Relaxed crystal structures

CaHfGeO5 (P-1), no spin, relaxed in r2SCAN:
{"group": "P-1", "cell": {"a": 5.567, "b": 5.765, "c": 7.444, "alpha": 104.58, "beta": 101.98, "gamma": 107.09}, "sites": [["Ca", "2i", 0.6558, 0.3186, 0.2908], ["Hf", "1a", 0, 0, 0], ["Hf", "1b", 0, 0, 0.5], ["Ge", "2i", 0.3152, 0.6755, 0.25], ["O", "2i", 0.9001, 0.0697, 0.2492], ["O", "2i", 0.9247, 0.3342, 0.6266], ["O", "2i", 0.6899, 0.1102, 0.8785], ["O", "2i", 0.7192, 0.6269, 0.8973], ["O", "2i", 0.3944, 0.2445, 0.5582]]}

Sr3La2Ge3O12 (Ia-3d), relaxed in r2SCAN:
{"group": "Ia-3d", "cell": {"a": 13.411}, "sites": [["Sr", "24c", 0.125, 0, 0.25], ["La", "16a", 0, 0, 0], ["Ge", "24d", 0.375, 0, 0.25], ["O", "96h", 0.0406, 0.0558, 0.6646]]}

Ca2ZrTiGe2O10 (P-1), relaxed in r2SCAN:
{"group": "P-1", "cell": {"a": 5.479, "b": 5.728, "c": 7.316, "alpha": 104.93, "beta": 101.63, "gamma": 107.1}, "sites": [["Ca", "2i", 0.3356, 0.6772, 0.7063], ["Zr", "1a", 0, 0, 0], ["Ti", "1b", 0, 0, 0.5], ["Ge", "2i", 0.3248, 0.6865, 0.2538], ["O", "2i", 0.0921, 0.9405, 0.7389], ["O", "2i", 0.0769, 0.6773, 0.3764], ["O", "2i", 0.2855, 0.3766, 0.1091], ["O", "2i", 0.3187, 0.8858, 0.1101], ["O", "2i", 0.3821, 0.2315, 0.55]]}
